Relaxed surfaces of Pr3Au6Sn5 (Pmmn)

Miller indices refer to the conventional cell with roughly a = 4.6 Å, b = 13.6 Å, c = 10.5 Å. A slab's termination, or an adsorbate's site, needn't be the most stable one. Unless it was free, the lattice is the bulk crystal's, which may come from another functional.

A (122) slab (48 Au, 24 Pr and 40 Sn atoms), relaxed in r2SCAN with the first 42 atoms held:
112
Lattice="13.9109 0 0 6.0218 15.2534 0 0 0 27.8467" pbc="T T F"
Sn 14.454 4.88 11.818
Au 11.093 4.834 11.909
Au 9.759 7.387 11.896
Au 16.195 15.035 11.855
Pr 12.726 1.993 12.07
Au 2.094 2.486 12.124
Sn 13.552 14.358 12.33
Sn 9.391 2.453 12.443
Au 6.939 14.324 12.648
Pr 10.217 14.818 12.703
Au 6.749 1.776 12.917
Au 13.184 9.424 12.876
Au 11.85 11.977 12.863
Sn 8.49 11.931 12.954
Pr 15.749 11.811 13.191
Sn 4.737 6.578 13.379
Au 5.552 11.718 13.376
Sn 18.207 14.194 13.4
Pr 7.206 8.869 13.553
Sn 10.541 9.441 13.703
Au 16.004 6.049 13.929
Au 3.928 9.205 13.918
Sn 9.391 5.812 14.144
Pr 12.726 6.385 14.294
Sn 1.726 1.059 14.447
Au 14.38 3.536 14.471
Sn 15.196 8.676 14.468
Pr 4.184 3.442 14.656
Sn 11.443 3.322 14.892
Au 13.184 13.478 14.929
Au 8.082 3.276 14.984
Au 6.749 5.83 14.971
Pr 9.715 0.436 15.144
Au 12.994 0.929 15.199
Sn 10.541 12.801 15.404
Sn 6.381 0.895 15.517
Au 17.839 12.767 15.722
Pr 7.206 13.26 15.777
Au 8.839 10.42 15.937
Au 3.738 0.219 15.992
Au 10.173 7.866 15.95
Sn 5.479 10.374 16.029
Sn 15.512 8.61 7.731
Sn 7.905 3.875 7.784
Au 10.454 9.414 7.856
Sn 7.998 10.75 8.08
Pr 4.948 9.169 8.323
Sn 3.504 6.178 8.699
Au 7.034 6.264 8.698
Au 12.946 8.623 8.749
Pr 10.265 6.452 8.802
Au 5.417 3.976 9.045
Au 14.47 6.151 8.967
Sn 10.444 0.48 9.136
Au 13.034 1.253 9.161
Pr 1.941 3.298 9.189
Sn 12.52 4.047 9.292
Au 16.381 10.638 9.447
Pr 7.309 1.17 9.734
Au 8.899 12.972 9.683
Au 4.117 0.354 9.762
Au 9.723 3.35 9.779
Sn 11.851 13.324 9.937
Au 15.373 13.115 10.086
Sn 1.409 0.179 10.198
Sn 7.79 8.327 10.22
Pr 18.683 13.336 10.217
Sn 13.73 10.839 10.336
Pr 10.42 10.359 10.617
Au 6.978 10.994 10.672
Au 5.189 7.514 10.827
Sn 12.459 7.314 11.109
Sn 4.716 2.587 11.292
Pr 15.818 7.935 11.297
Au 3.516 5.108 11.352
Sn 4.392 10.218 11.36
Pr 7.236 4.975 11.623
Pr 12.697 10.279 16.223
Sn 15.541 5.036 16.487
Pr 4.115 7.319 16.549
Au 16.417 10.145 16.495
Sn 15.217 12.666 16.555
Sn 7.473 7.939 16.737
Au 14.744 7.739 17.019
Au 12.955 4.259 17.175
Pr 9.512 4.894 17.23
Sn 6.203 4.415 17.51
Pr 1.249 1.917 17.63
Sn 12.143 6.926 17.626
Sn 18.524 15.074 17.648
Au 4.56 2.139 17.761
Sn 8.082 1.93 17.91
Au 10.21 11.904 18.067
Pr 12.623 14.084 18.112
Au 15.815 14.9 18.085
Au 11.034 2.281 18.164
Au 3.551 4.616 18.399
Sn 7.412 11.206 18.555
Pr 17.991 11.956 18.657
Au 6.898 14 18.686
Sn 9.489 14.773 18.711
Au 14.515 11.277 18.802
Au 5.462 9.102 18.88
Pr 9.668 8.802 19.045
Au 6.987 6.631 19.098
Au 12.899 8.989 19.149
Sn 16.428 9.076 19.147
Pr 14.984 6.084 19.524
Sn 11.935 4.503 19.767
Au 9.479 5.839 19.991
Sn 4.421 6.643 20.116
Sn 12.027 11.378 20.063

A (021) slab (24 Au, 12 Pr and 20 Sn atoms), relaxed in r2SCAN with the first 24 atoms held:
56
Lattice="4.5762 0 0 0 24.9828 0 0 0 26.4304" pbc="T T F"
Pr 3.432 10.846 11.025
Sn 3.432 7.073 11.507
Sn 1.144 24.543 11.52
Sn 3.432 3.763 11.603
Pr 1.144 16.489 11.755
Sn 1.144 19.961 11.765
Au 1.144 13.073 11.918
Au 1.144 8.552 12.004
Au 3.432 0.949 12.156
Pr 3.432 22.313 12.603
Au 1.144 5.829 12.944
Sn 3.432 14.219 12.928
Sn 1.144 10.764 13.503
Au 3.432 19.154 13.486
Pr 1.144 2.67 13.828
Au 1.144 24.034 14.275
Au 3.432 16.431 14.427
Au 3.432 11.909 14.513
Sn 3.432 5.022 14.666
Pr 3.432 8.494 14.675
Sn 1.144 21.22 14.828
Sn 3.432 0.44 14.91
Sn 1.144 17.91 14.923
Pr 1.144 14.137 15.405
Sn 1.144 2.292 7.71
Au 3.432 11.045 8.235
Pr 1.144 19.128 8.495
Sn 3.432 16.84 8.621
Au 3.432 3.328 8.787
Au 3.432 7.648 8.832
Au 1.144 15.457 8.822
Sn 3.432 21.402 8.925
Sn 1.144 9.14 9.005
Sn 1.144 12.67 8.975
Pr 3.432 0.021 9.131
Pr 1.144 5.46 9.6
Au 1.144 22.308 10.017
Au 3.432 14.452 10.217
Au 1.144 2.156 10.508
Au 3.432 18.794 10.607
Au 1.144 6.189 15.824
Au 3.432 22.827 15.923
Au 1.144 10.531 16.213
Au 3.432 2.675 16.414
Pr 3.432 19.523 16.83
Pr 1.144 24.962 17.3
Sn 3.432 15.842 17.425
Sn 1.144 3.58 17.506
Sn 3.432 12.313 17.456
Au 3.432 9.526 17.608
Au 1.144 17.335 17.598
Au 1.144 21.655 17.644
Sn 1.144 8.143 17.809
Pr 3.432 5.855 17.935
Au 1.144 13.938 18.195
Sn 3.432 22.691 18.721

A (013) slab (48 Au, 24 Pr and 40 Sn atoms), relaxed in r2SCAN with the first 42 atoms held:
112
Lattice="4.5762 0 0 0 42.1449 0 0 0 28.9702" pbc="T T F"
Pr 1.144 6.319 12.137
Sn 3.432 15.895 12.188
Pr 3.432 27.414 12.227
Au 1.144 36.862 12.233
Sn 3.432 3.861 12.463
Au 1.144 20.295 12.618
Sn 3.432 41.321 12.648
Sn 1.144 29.788 12.94
Au 3.432 8.67 12.97
Sn 1.144 25.103 13.125
Pr 1.144 1.55 13.361
Sn 1.144 13.07 13.4
Au 3.432 34.248 13.355
Pr 3.432 22.646 13.451
Au 1.144 15.893 13.747
Sn 3.432 37.021 13.752
Au 1.144 32.353 14.004
Au 3.432 11.311 14.121
Sn 1.144 9.422 14.336
Au 3.432 30.38 14.348
Pr 1.144 39.486 14.425
Pr 3.432 18.444 14.545
Sn 3.432 6.362 14.634
Au 1.144 27.549 14.623
Au 1.144 4.474 14.849
Au 3.432 25.576 14.966
Sn 1.144 20.909 15.219
Au 3.432 42.036 15.223
Pr 1.144 35.283 15.52
Sn 3.432 2.715 15.57
Pr 3.432 14.234 15.609
Au 1.144 23.681 15.615
Sn 3.432 32.826 15.845
Au 1.144 7.115 16
Sn 3.432 28.141 16.03
Sn 1.144 16.608 16.322
Au 3.432 37.634 16.352
Sn 1.144 11.923 16.507
Au 3.432 21.068 16.737
Pr 1.144 30.515 16.743
Pr 3.432 9.466 16.833
Sn 1.144 42.034 16.783
Sn 3.432 29.943 7.829
Sn 3.432 33.011 7.786
Pr 3.432 2.957 8.233
Au 1.144 11.591 8.312
Sn 1.144 5.485 8.357
Au 3.432 10.057 8.666
Sn 3.432 12.863 8.806
Au 1.144 31.085 8.759
Au 1.144 8.272 8.955
Pr 1.144 19.699 9.022
Au 1.144 33.809 9.117
Au 3.432 27.583 9.214
Pr 3.432 40.691 9.164
Sn 1.144 0.86 9.251
Sn 3.432 17.214 9.32
Au 3.432 21.661 9.589
Sn 1.144 38.328 9.757
Au 3.432 5.305 10.024
Sn 1.144 26.051 9.96
Pr 1.144 14.77 10.067
Pr 3.432 35.848 10.149
Sn 3.432 7.976 10.374
Au 1.144 28.883 10.381
Au 1.144 3.452 10.501
Au 3.432 24.443 10.559
Sn 1.144 22.707 10.795
Au 3.432 1.385 10.965
Pr 1.144 10.602 11.156
Pr 3.432 31.621 11.255
Au 1.144 40.779 11.27
Au 1.144 17.607 11.393
Sn 3.432 19.502 11.378
Au 3.432 38.726 11.548
Au 3.432 12.973 11.615
Sn 1.144 34.08 11.8
Sn 3.432 23.849 17.17
Au 1.144 2.812 17.355
Au 1.144 19.203 17.422
Sn 1.144 38.427 17.592
Au 3.432 40.322 17.577
Au 3.432 17.15 17.7
Pr 1.144 26.308 17.715
Pr 3.432 5.182 17.814
Au 1.144 14.4 18.005
Sn 3.432 35.222 18.175
Au 1.144 33.486 18.411
Au 3.432 12.332 18.469
Sn 1.144 7.808 18.597
Au 3.432 29.046 18.59
Pr 1.144 22.082 18.821
Pr 3.432 1.015 18.904
Au 1.144 10.479 18.947
Sn 3.432 31.879 19.01
Sn 3.432 19.602 19.213
Au 1.144 36.269 19.381
Sn 1.144 40.716 19.65
Sn 3.432 14.925 19.719
Pr 1.144 17.239 19.806
Au 1.144 30.346 19.756
Au 3.432 24.12 19.853
Pr 3.432 38.23 19.949
Au 3.432 7.512 20.015
Sn 1.144 2.921 20.164
Au 3.432 26.844 20.212
Au 1.144 5.728 20.304
Sn 3.432 10.299 20.613
Au 3.432 4.193 20.658
Pr 1.144 12.827 20.737
Sn 1.144 27.986 21.141
Sn 1.144 24.918 21.184
